Relaxed structures from a DFT study of Ga in place of Al at the 180° domain wall on (21-30) in wurtzite AlN

They can include metastable forms and reference structures, such as a clean host or a free molecule. Learned potentials proposed many of the starting structures, and made any amorphous part.

The defect with the wall at one place (Al107GaN108), relaxed in r2SCAN+rVV10:
216
Lattice="9.9454 0 0 0 8.2116 0 -0.0002 2.931 27.5021" pbc="T T T"
N 2.645 0.24 0.375
N 7.618 0.24 0.375
Al 4.56 0.252 0.381
Al 9.533 0.252 0.381
N 0.158 1.984 0.715
Al 2.073 1.971 0.718
N 5.131 1.984 0.715
Al 7.046 1.97 0.718
N 2.641 5.526 1.397
Al 4.561 5.529 1.405
N 7.614 5.526 1.397
Al 9.534 5.529 1.405
N 0.172 7.279 1.711
Al 2.058 7.272 1.703
N 5.144 7.279 1.712
Al 7.031 7.272 1.703
N 2.655 2.589 2.39
Al 4.546 2.588 2.385
N 7.628 2.589 2.389
Al 9.518 2.588 2.385
N 0.169 4.341 2.728
Al 2.061 4.346 2.722
N 5.142 4.341 2.729
Al 7.034 4.346 2.722
N 2.651 7.866 3.401
Al 4.547 7.868 3.406
N 7.623 7.866 3.401
Al 9.52 7.868 3.406
N 0.165 1.414 3.741
Al 2.063 1.412 3.743
N 5.137 1.414 3.742
Al 7.035 1.412 3.743
N 2.651 4.93 4.419
Al 4.548 4.93 4.422
N 7.624 4.93 4.419
Al 9.52 4.93 4.421
N 0.165 6.69 4.755
Al 2.064 6.691 4.755
N 5.137 6.69 4.756
Al 7.036 6.691 4.755
N 2.651 1.999 5.435
Al 4.549 1.998 5.436
N 7.624 1.999 5.435
Al 9.522 1.998 5.434
N 0.165 3.757 5.771
Al 2.063 3.758 5.773
N 5.138 3.758 5.774
Al 7.035 3.758 5.773
N 2.651 7.277 6.449
N 7.624 7.277 6.449
Al 9.522 7.277 6.449
Al 4.549 7.277 6.45
N 0.165 0.824 6.788
Al 2.063 0.825 6.789
N 5.137 0.825 6.79
Al 7.035 0.825 6.789
N 2.651 4.344 7.465
Al 4.549 4.344 7.466
N 7.623 4.345 7.466
Al 9.521 4.344 7.463
N 0.165 6.103 7.802
Al 2.063 6.104 7.804
N 5.137 6.104 7.805
Al 7.035 6.104 7.804
N 2.651 1.411 8.483
Al 4.549 1.411 8.483
N 7.624 1.411 8.482
Al 9.522 1.411 8.481
N 0.164 3.172 8.813
Al 2.062 3.171 8.819
N 5.138 3.171 8.819
Al 7.035 3.171 8.819
N 2.651 6.69 9.497
Al 4.548 6.69 9.498
N 7.623 6.689 9.498
Al 9.521 6.689 9.495
N 0.164 8.446 9.833
Al 2.062 8.449 9.837
N 5.138 8.449 9.837
Al 7.035 8.449 9.836
N 2.653 3.76 10.51
Al 4.548 3.759 10.511
N 7.622 3.757 10.513
Al 9.52 3.76 10.504
N 0.163 5.517 10.852
Al 2.062 5.517 10.852
N 5.138 5.517 10.853
Al 7.035 5.516 10.853
N 2.653 9.033 11.531
Al 4.548 9.033 11.532
N 7.622 9.037 11.531
Al 9.521 9.031 11.526
N 0.181 2.573 11.825
Al 2.071 2.584 11.862
N 5.127 2.585 11.866
Al 7.021 2.583 11.859
N 2.652 6.104 12.544
Al 4.547 6.106 12.544
N 7.622 6.101 12.548
Al 9.52 6.111 12.542
N 0.162 7.868 12.887
Al 2.059 7.861 12.883
N 5.137 7.863 12.889
Al 7.033 7.86 12.883
N 2.652 3.174 13.561
Al 4.545 3.17 13.568
N 7.569 3.173 13.56
Ga 9.512 3.171 13.565
Al 2.068 4.933 13.907
N 5.131 4.931 13.902
Al 7.019 4.935 13.907
N 0.184 4.97 13.909
N 2.658 8.444 14.58
N 7.628 8.447 14.579
Al 9.515 8.447 14.591
Al 4.542 8.451 14.589
N 0.169 1.962 14.925
Al 2.083 1.984 14.892
N 5.115 1.988 14.899
Al 7.032 1.98 14.891
N 2.647 5.533 15.581
Al 4.559 5.547 15.577
N 7.615 5.529 15.576
Al 9.53 5.548 15.582
N 0.157 7.276 15.924
Al 2.071 7.263 15.914
N 5.133 7.276 15.919
Al 7.046 7.262 15.913
Al 0.265 2.597 16.686
N 2.18 2.587 16.674
Al 5.226 2.597 16.677
N 7.142 2.582 16.668
Al 2.748 4.318 17.013
N 4.663 4.331 17.01
Al 7.716 4.312 17.009
N 9.632 4.327 17.009
Al 0.258 7.876 17.702
N 2.178 7.872 17.692
Al 5.231 7.874 17.7
N 7.151 7.87 17.691
Al 2.762 9.617 18
N 4.648 9.623 18.009
Al 7.733 9.617 17.997
N 9.62 9.624 18.012
Al 0.273 4.933 18.679
N 2.163 4.935 18.684
Al 5.247 4.933 18.679
N 7.137 4.934 18.682
Al 2.758 6.692 19.017
N 4.65 6.687 19.024
Al 7.731 6.691 19.017
N 9.623 6.686 19.025
Al 0.272 10.213 19.705
N 2.168 10.211 19.698
Al 5.245 10.213 19.703
N 7.141 10.21 19.697
Al 2.757 3.758 20.037
N 4.654 3.76 20.036
Al 7.729 3.757 20.037
N 9.627 3.76 20.037
Al 0.271 7.275 20.718
N 2.168 7.275 20.715
Al 5.244 7.276 20.718
N 7.141 7.275 20.714
Al 2.755 9.036 21.051
N 4.654 9.036 21.052
Al 7.728 9.036 21.05
N 9.627 9.035 21.054
Al 0.27 4.343 21.73
N 2.167 4.344 21.729
Al 5.242 4.343 21.73
N 7.14 4.344 21.729
Al 2.756 6.103 22.068
N 4.654 6.102 22.069
Al 7.729 6.103 22.068
N 9.626 6.102 22.069
Al 0.269 9.622 22.749
N 2.168 9.622 22.747
Al 5.242 9.622 22.748
N 7.141 9.622 22.746
Al 2.757 3.171 23.08
N 4.654 3.171 23.083
Al 7.73 3.171 23.08
N 9.627 3.171 23.083
Al 0.27 6.689 23.761
N 2.168 6.687 23.762
Al 5.243 6.689 23.761
N 7.14 6.686 23.761
Al 2.758 8.445 24.096
N 4.655 8.447 24.102
Al 7.73 8.445 24.096
N 9.627 8.447 24.102
Al 0.272 3.755 24.78
N 2.163 3.76 24.773
Al 5.244 3.755 24.78
N 7.136 3.76 24.773
Al 2.76 5.513 25.118
N 4.65 5.511 25.114
Al 7.732 5.513 25.118
N 9.623 5.511 25.114
Al 0.274 9.04 25.8
N 2.161 9.034 25.791
Al 5.247 9.04 25.8
N 7.133 9.034 25.791
Al 2.744 10.783 26.097
N 4.664 10.786 26.105
Al 7.716 10.783 26.097
N 9.636 10.786 26.105
Al 0.259 6.13 26.785
N 2.174 6.117 26.788
Al 5.232 6.13 26.785
N 7.147 6.117 26.788
Al 2.745 7.849 27.122
Al 7.718 7.849 27.122
N 4.66 7.861 27.127
N 9.632 7.861 27.127

The defect with the wall at one place (Al107GaN108), relaxed in r2SCAN+rVV10:
216
Lattice="9.9454 0 0 0 8.2116 0 -0.0002 2.931 27.5021" pbc="T T T"
N 2.645 0.24 0.375
N 7.618 0.24 0.375
Al 4.56 0.252 0.381
Al 9.532 0.252 0.381
N 0.158 1.984 0.715
Al 2.073 1.971 0.717
N 5.131 1.984 0.715
Al 7.046 1.971 0.717
N 2.641 5.526 1.397
Al 4.561 5.529 1.405
N 7.614 5.526 1.397
Al 9.534 5.529 1.405
N 0.172 7.279 1.711
Al 2.058 7.272 1.703
N 5.144 7.279 1.712
Al 7.031 7.272 1.703
N 2.655 2.589 2.389
Al 4.546 2.588 2.385
N 7.628 2.589 2.389
Al 9.518 2.588 2.384
N 0.169 4.341 2.728
Al 2.061 4.346 2.722
N 5.142 4.341 2.729
Al 7.034 4.346 2.723
N 2.651 7.866 3.401
Al 4.547 7.868 3.406
N 7.623 7.866 3.401
Al 9.52 7.868 3.406
N 0.165 1.414 3.741
Al 2.063 1.412 3.743
N 5.138 1.414 3.742
Al 7.035 1.412 3.743
N 2.651 4.93 4.419
Al 4.548 4.93 4.423
N 7.624 4.93 4.42
Al 9.521 4.93 4.421
N 0.165 6.69 4.755
Al 2.064 6.691 4.755
N 5.137 6.69 4.756
Al 7.037 6.691 4.755
N 2.651 1.999 5.435
Al 4.549 1.998 5.435
N 7.624 1.999 5.435
Al 9.522 1.998 5.434
N 0.165 3.757 5.772
Al 2.063 3.758 5.773
N 5.138 3.758 5.774
Al 7.035 3.758 5.773
N 2.651 7.277 6.45
N 7.624 7.277 6.45
Al 9.522 7.277 6.449
Al 4.549 7.277 6.45
N 0.165 0.825 6.787
Al 2.063 0.825 6.789
N 5.138 0.825 6.789
Al 7.035 0.825 6.789
N 2.652 4.344 7.466
Al 4.549 4.344 7.467
N 7.624 4.344 7.466
Al 9.521 4.344 7.463
N 0.165 6.103 7.803
Al 2.063 6.104 7.804
N 5.138 6.104 7.805
Al 7.035 6.104 7.805
N 2.651 1.412 8.482
Al 4.549 1.411 8.482
N 7.624 1.411 8.482
Al 9.522 1.411 8.48
N 0.165 3.172 8.815
Al 2.062 3.172 8.82
N 5.138 3.171 8.82
Al 7.035 3.171 8.82
N 2.651 6.69 9.498
Al 4.549 6.69 9.498
N 7.624 6.689 9.498
Al 9.522 6.689 9.496
N 0.165 8.446 9.832
Al 2.062 8.449 9.835
N 5.138 8.449 9.836
Al 7.035 8.449 9.835
N 2.653 3.76 10.511
Al 4.548 3.76 10.512
N 7.623 3.757 10.515
Al 9.521 3.76 10.506
N 0.163 5.518 10.854
Al 2.062 5.518 10.854
N 5.138 5.518 10.854
Al 7.035 5.517 10.854
N 2.654 9.033 11.528
Al 4.548 9.033 11.529
N 7.623 9.037 11.529
Al 9.521 9.032 11.523
N 0.181 2.571 11.827
Al 2.072 2.583 11.865
N 5.128 2.583 11.866
Al 7.023 2.582 11.862
N 2.652 6.106 12.546
Al 4.549 6.106 12.548
N 7.623 6.104 12.55
Al 9.522 6.111 12.547
N 0.163 7.871 12.885
Al 2.061 7.865 12.883
N 5.139 7.865 12.886
Al 7.034 7.866 12.883
N 2.649 3.168 13.564
Al 4.549 3.17 13.563
N 7.565 3.167 13.564
Ga 9.514 3.171 13.563
Al 2.071 4.931 13.901
N 5.127 4.933 13.906
Al 7.021 4.934 13.901
N 0.18 4.973 13.914
N 2.657 8.448 14.577
Al 4.546 8.445 14.584
Al 9.519 8.441 14.588
N 7.627 8.453 14.578
Al 2.069 1.992 14.927
N 5.132 1.991 14.921
Al 7.019 1.989 14.929
N 0.185 1.965 14.953
N 2.659 5.516 15.601
Al 4.543 5.523 15.608
N 7.629 5.514 15.595
Al 9.516 5.526 15.613
N 0.153 7.268 15.918
Al 2.073 7.265 15.905
N 5.129 7.268 15.912
Al 7.048 7.265 15.904
N 2.647 2.6 16.598
Al 4.559 2.612 16.594
N 7.616 2.596 16.594
Al 9.531 2.609 16.601
N 0.157 4.341 16.935
Al 2.073 4.33 16.928
N 5.133 4.342 16.934
Al 7.046 4.329 16.927
Al 0.259 7.878 17.693
N 2.174 7.865 17.685
Al 5.231 7.876 17.69
N 7.146 7.863 17.684
Al 2.746 9.595 18.029
N 4.662 9.607 18.026
Al 7.716 9.594 18.029
N 9.63 9.607 18.032
Al 0.257 4.941 18.715
N 2.177 4.939 18.706
Al 5.231 4.941 18.714
N 7.151 4.938 18.706
Al 2.76 6.685 19.012
N 4.647 6.691 19.021
Al 7.733 6.684 19.012
N 9.62 6.691 19.023
Al 0.273 10.212 19.699
N 2.164 10.213 19.701
Al 5.245 10.212 19.696
N 7.135 10.213 19.701
Al 2.757 3.759 20.031
N 4.649 3.754 20.038
Al 7.73 3.758 20.032
N 9.622 3.754 20.04
Al 0.271 7.28 20.717
N 2.168 7.278 20.711
Al 5.244 7.28 20.716
N 7.141 7.278 20.711
Al 2.756 9.036 21.054
N 4.654 9.038 21.054
Al 7.729 9.036 21.054
N 9.626 9.038 21.055
Al 0.27 4.342 21.733
N 2.167 4.342 21.729
Al 5.243 4.342 21.732
N 7.139 4.342 21.729
Al 2.755 6.103 22.064
N 4.654 6.102 22.065
Al 7.727 6.103 22.064
N 9.626 6.102 22.066
Al 0.268 9.622 22.749
N 2.167 9.623 22.748
Al 5.241 9.622 22.748
N 7.14 9.623 22.748
Al 2.757 3.171 23.08
N 4.653 3.171 23.084
Al 7.729 3.171 23.08
N 9.626 3.171 23.084
Al 0.269 6.689 23.759
N 2.167 6.686 23.759
Al 5.242 6.689 23.759
N 7.14 6.686 23.759
Al 2.757 8.445 24.096
N 4.654 8.447 24.101
Al 7.73 8.445 24.096
N 9.627 8.447 24.102
Al 0.271 3.755 24.781
N 2.163 3.76 24.774
Al 5.244 3.755 24.781
N 7.135 3.76 24.774
Al 2.759 5.513 25.117
N 4.65 5.512 25.113
Al 7.732 5.513 25.117
N 9.622 5.512 25.113
Al 0.274 9.04 25.8
N 2.16 9.034 25.791
Al 5.247 9.04 25.8
N 7.133 9.034 25.791
Al 2.743 10.783 26.097
N 4.663 10.786 26.105
Al 7.716 10.783 26.097
N 9.636 10.786 26.106
Al 0.259 6.13 26.785
N 2.174 6.117 26.787
Al 5.231 6.13 26.785
N 7.147 6.117 26.787
Al 2.745 7.849 27.122
Al 7.718 7.849 27.122
N 4.66 7.861 27.127
N 9.632 7.861 27.127
